Relaxed structures from a DFT study of MoOF adsorbed on Mo(321)

They can include metastable forms and reference structures, such as a clean host or a free molecule. Learned potentials proposed many of the starting structures, and made any amorphous part.

A slab (FMo67O), relaxed in rev-vdW-DF2 with the first 30 atoms held:
69
Lattice="9.9571 0 0 -1.9914 11.1768 0 0 0 22.5" pbc="T T F"
Mo 0 0 6
Mo 7.966 1.863 6
Mo 5.974 3.726 6
Mo 3.983 5.588 6
Mo 1.991 7.451 6
Mo 0 9.314 6
Mo 2.987 0.532 6.841
Mo 0.996 2.395 6.841
Mo 8.961 4.258 6.841
Mo 6.97 6.121 6.841
Mo 4.978 7.983 6.841
Mo 2.987 9.846 6.841
Mo 5.974 1.065 7.683
Mo 3.983 2.927 7.683
Mo 1.991 4.79 7.683
Mo 0 6.653 7.683
Mo 7.966 8.516 7.683
Mo 5.974 10.379 7.683
Mo 8.961 1.597 8.525
Mo 6.97 3.46 8.525
Mo 4.978 5.322 8.525
Mo 2.987 7.185 8.525
Mo 0.996 9.048 8.525
Mo -0.996 10.911 8.525
Mo 3.983 0.266 9.366
Mo 1.991 2.129 9.366
Mo 0 3.992 9.366
Mo 7.966 5.854 9.366
Mo 5.974 7.717 9.366
Mo 3.983 9.58 9.366
Mo 6.987 0.79 10.223
Mo 4.991 2.653 10.187
Mo 3.001 4.525 10.214
Mo 1.015 6.381 10.216
Mo -0.979 8.246 10.217
Mo 6.99 10.108 10.22
Mo 0.033 1.317 11.075
Mo 8.021 3.165 11.062
Mo 6.01 5.032 11.064
Mo 4.026 6.897 11.06
Mo 2.029 8.761 11.067
Mo 0.043 10.621 11.07
Mo 3.01 1.865 11.864
Mo 1.031 3.712 11.913
Mo -0.958 5.553 11.911
Mo 7.003 7.427 11.906
Mo 5.018 9.289 11.908
Mo 3.018 11.17 11.92
Mo 5.989 2.395 12.748
Mo 8.022 0.517 12.822
Mo 3.974 4.233 12.754
Mo 1.998 6.145 12.772
Mo 0.007 7.968 12.761
Mo 7.981 9.837 12.776
Mo 1.046 1.078 13.469
Mo 6.912 4.806 13.498
Mo 4.936 6.683 13.488
Mo 2.943 8.513 13.499
Mo 0.984 10.395 13.475
Mo 8.974 2.916 13.581
Mo 2.035 3.44 14.236
Mo 0 5.339 14.215
Mo 7.931 7.147 14.212
Mo 3.939 1.633 14.337
Mo 5.937 9.017 14.25
Mo 4.015 10.85 14.281
Mo 6.838 2.117 15.059
O 5.307 1.033 15.695
F 8.565 2.908 15.751

A slab (FMo67O), relaxed in rev-vdW-DF2 with the first 30 atoms held:
69
Lattice="9.9571 0 0 -1.9914 11.1768 0 0 0 22.5" pbc="T T F"
Mo 0 0 6
Mo 7.966 1.863 6
Mo 5.974 3.726 6
Mo 3.983 5.588 6
Mo 1.991 7.451 6
Mo 0 9.314 6
Mo 2.987 0.532 6.841
Mo 0.996 2.395 6.841
Mo 8.961 4.258 6.841
Mo 6.97 6.121 6.841
Mo 4.978 7.983 6.841
Mo 2.987 9.846 6.841
Mo 5.974 1.065 7.683
Mo 3.983 2.927 7.683
Mo 1.991 4.79 7.683
Mo 0 6.653 7.683
Mo 7.966 8.516 7.683
Mo 5.974 10.379 7.683
Mo 8.961 1.597 8.525
Mo 6.97 3.46 8.525
Mo 4.978 5.322 8.525
Mo 2.987 7.185 8.525
Mo 0.996 9.048 8.525
Mo -0.996 10.911 8.525
Mo 3.983 0.266 9.366
Mo 1.991 2.129 9.366
Mo 0 3.992 9.366
Mo 7.966 5.854 9.366
Mo 5.974 7.717 9.366
Mo 3.983 9.58 9.366
Mo 6.98 0.787 10.185
Mo 4.993 2.657 10.219
Mo 3.012 4.521 10.22
Mo 1.01 6.381 10.214
Mo -0.977 8.244 10.219
Mo 6.987 10.105 10.221
Mo 0.043 1.313 11.083
Mo 8.001 3.174 11.062
Mo 6.024 5.033 11.062
Mo 4.024 6.893 11.063
Mo 2.03 8.761 11.074
Mo 0.038 10.628 11.066
Mo 3.038 1.856 11.898
Mo 1.035 3.697 11.924
Mo -0.955 5.568 11.912
Mo 7.003 7.419 11.903
Mo 5.006 9.295 11.918
Mo 3.004 11.172 11.88
Mo 7.961 0.537 12.727
Mo 5.99 2.401 12.749
Mo 3.988 4.281 12.799
Mo 2.015 6.119 12.761
Mo 0.019 7.987 12.769
Mo 7.99 9.828 12.837
Mo 1.024 1.007 13.548
Mo 6.95 4.792 13.499
Mo 4.937 6.67 13.493
Mo 2.974 8.525 13.485
Mo 1.003 10.395 13.489
Mo 8.922 2.993 13.593
Mo 4.021 1.573 14.225
Mo 1.978 3.466 14.208
Mo -0.011 5.393 14.221
Mo 7.914 7.18 14.245
Mo 6.032 8.986 14.271
Mo 3.914 10.986 14.276
Mo 8.743 0.403 15.01
O 0.009 1.94 15.099
F 5.387 10.232 15.946

A slab (FMo67O), relaxed in rev-vdW-DF2 with the first 30 atoms held:
69
Lattice="9.9571 0 0 -1.9914 11.1768 0 0 0 22.5" pbc="T T F"
Mo 0 0 6
Mo 7.966 1.863 6
Mo 5.974 3.726 6
Mo 3.983 5.588 6
Mo 1.991 7.451 6
Mo 0 9.314 6
Mo 2.987 0.532 6.841
Mo 0.996 2.395 6.841
Mo 8.961 4.258 6.841
Mo 6.97 6.121 6.841
Mo 4.978 7.983 6.841
Mo 2.987 9.846 6.841
Mo 5.974 1.065 7.683
Mo 3.983 2.927 7.683
Mo 1.991 4.79 7.683
Mo 0 6.653 7.683
Mo 7.966 8.516 7.683
Mo 5.974 10.379 7.683
Mo 8.961 1.597 8.525
Mo 6.97 3.46 8.525
Mo 4.978 5.322 8.525
Mo 2.987 7.185 8.525
Mo 0.996 9.048 8.525
Mo -0.996 10.911 8.525
Mo 3.983 0.266 9.366
Mo 1.991 2.129 9.366
Mo 0 3.992 9.366
Mo 7.966 5.854 9.366
Mo 5.974 7.717 9.366
Mo 3.983 9.58 9.366
Mo 6.983 0.792 10.217
Mo 4.98 2.652 10.168
Mo 3.001 4.526 10.23
Mo 1.016 6.384 10.216
Mo -0.977 8.242 10.217
Mo 6.995 10.102 10.214
Mo 0.035 1.305 11.066
Mo 8.004 3.182 11.057
Mo 6.008 5.029 11.072
Mo 4.028 6.904 11.07
Mo 2.033 8.758 11.074
Mo 0.045 10.624 11.076
Mo 3.006 1.863 11.867
Mo 1.036 3.702 11.895
Mo -0.957 5.556 11.921
Mo 7.013 7.42 11.921
Mo 5.022 9.293 11.901
Mo 3.014 11.166 11.921
Mo 5.971 2.414 12.696
Mo 3.971 4.249 12.746
Mo 8.019 0.502 12.815
Mo 1.993 6.129 12.785
Mo 0.023 7.968 12.761
Mo 7.984 9.835 12.774
Mo 1.018 1.06 13.494
Mo 8.949 2.921 13.522
Mo 4.932 6.699 13.483
Mo 2.959 8.532 13.493
Mo 0.983 10.422 13.488
Mo 6.92 4.846 13.62
Mo 1.981 3.407 14.223
Mo -0.007 5.301 14.237
Mo 7.981 7.172 14.232
Mo 5.944 9.037 14.244
Mo 3.942 1.61 14.336
Mo 4.048 10.888 14.288
Mo 6.828 2.383 14.936
O 5.375 1.083 15.654
F 6.486 4.236 15.733

A slab (FMo67O), relaxed in rev-vdW-DF2 with the first 30 atoms held:
69
Lattice="9.9571 0 0 -1.9914 11.1768 0 0 0 22.5" pbc="T T F"
Mo 0 0 6
Mo 7.966 1.863 6
Mo 5.974 3.726 6
Mo 3.983 5.588 6
Mo 1.991 7.451 6
Mo 0 9.314 6
Mo 2.987 0.532 6.841
Mo 0.996 2.395 6.841
Mo 8.961 4.258 6.841
Mo 6.97 6.121 6.841
Mo 4.978 7.983 6.841
Mo 2.987 9.846 6.841
Mo 5.974 1.065 7.683
Mo 3.983 2.927 7.683
Mo 1.991 4.79 7.683
Mo 0 6.653 7.683
Mo 7.966 8.516 7.683
Mo 5.974 10.379 7.683
Mo 8.961 1.597 8.525
Mo 6.97 3.46 8.525
Mo 4.978 5.322 8.525
Mo 2.987 7.185 8.525
Mo 0.996 9.048 8.525
Mo -0.996 10.911 8.525
Mo 3.983 0.266 9.366
Mo 1.991 2.129 9.366
Mo 0 3.992 9.366
Mo 7.966 5.854 9.366
Mo 5.974 7.717 9.366
Mo 3.983 9.58 9.366
Mo 6.992 0.786 10.216
Mo 4.998 2.653 10.219
Mo 2.995 4.514 10.174
Mo 1.009 6.381 10.223
Mo -0.977 8.245 10.214
Mo 6.989 10.103 10.214
Mo 0.038 1.307 11.071
Mo 8.006 3.173 11.081
Mo 5.999 5.049 11.081
Mo 4.022 6.891 11.06
Mo 2.033 8.763 11.069
Mo 0.039 10.617 11.068
Mo 3.02 1.829 11.883
Mo 1.029 3.71 11.891
Mo -0.944 5.564 11.889
Mo 7.017 7.414 11.921
Mo 5.022 9.275 11.912
Mo 3.022 11.154 11.914
Mo 3.976 4.24 12.717
Mo 2.011 6.119 12.729
Mo 7.994 0.517 12.768
Mo 6 2.359 12.781
Mo 0.012 7.974 12.781
Mo 8.001 9.834 12.763
Mo 1.011 1.097 13.488
Mo 8.958 2.919 13.501
Mo 6.949 4.75 13.543
Mo 2.952 8.542 13.479
Mo 0.969 10.416 13.495
Mo 4.915 6.705 13.681
Mo 1.994 3.46 14.218
Mo -0.013 5.293 14.201
Mo 7.977 7.155 14.223
Mo 5.982 9.039 14.227
Mo 3.975 10.854 14.23
Mo 4.037 1.561 14.31
Mo 4.91 4.168 15.095
O 4.495 5.913 15.474
F 4.894 2.392 16.122

A slab (FMo67O), relaxed in rev-vdW-DF2 with the first 30 atoms held:
69
Lattice="9.9571 0 0 -1.9914 11.1768 0 0 0 22.5" pbc="T T F"
Mo 0 0 6
Mo 7.966 1.863 6
Mo 5.974 3.726 6
Mo 3.983 5.588 6
Mo 1.991 7.451 6
Mo 0 9.314 6
Mo 2.987 0.532 6.841
Mo 0.996 2.395 6.841
Mo 8.961 4.258 6.841
Mo 6.97 6.121 6.841
Mo 4.978 7.983 6.841
Mo 2.987 9.846 6.841
Mo 5.974 1.065 7.683
Mo 3.983 2.927 7.683
Mo 1.991 4.79 7.683
Mo 0 6.653 7.683
Mo 7.966 8.516 7.683
Mo 5.974 10.379 7.683
Mo 8.961 1.597 8.525
Mo 6.97 3.46 8.525
Mo 4.978 5.322 8.525
Mo 2.987 7.185 8.525
Mo 0.996 9.048 8.525
Mo -0.996 10.911 8.525
Mo 3.983 0.266 9.366
Mo 1.991 2.129 9.366
Mo 0 3.992 9.366
Mo 7.966 5.854 9.366
Mo 5.974 7.717 9.366
Mo 3.983 9.58 9.366
Mo 6.986 0.793 10.207
Mo 4.998 2.664 10.213
Mo 3.004 4.517 10.215
Mo 1.021 6.379 10.217
Mo -0.981 8.239 10.188
Mo 6.986 10.107 10.213
Mo 0.034 1.301 11.049
Mo 7.996 3.169 11.069
Mo 6.008 5.051 11.093
Mo 4.027 6.896 11.094
Mo 2.037 8.751 11.069
Mo 0.036 10.612 11.063
Mo 5.022 0 11.893
Mo 3.018 1.819 11.899
Mo 1.032 3.693 11.9
Mo -0.97 5.574 11.903
Mo 7.013 7.439 11.897
Mo 5.031 9.288 11.901
Mo 0.022 7.976 12.747
Mo 7.987 0.539 12.768
Mo 6.002 2.384 12.759
Mo 4.017 4.182 12.759
Mo 2.046 6.03 12.806
Mo 7.981 9.829 12.753
Mo 0.959 1.074 13.479
Mo 8.913 2.887 13.487
Mo 6.93 4.866 13.511
Mo 2.997 8.656 13.53
Mo 0.968 10.389 13.536
Mo 4.907 6.627 13.594
Mo 3.947 1.536 14.224
Mo 1.942 3.374 14.24
Mo -0.027 5.211 14.221
Mo 5.982 9.024 14.208
Mo 3.966 10.929 14.24
Mo 7.93 7.216 14.323
O 2.951 6.898 14.571
Mo 0.985 7.529 14.986
F -0.717 7.944 16.012
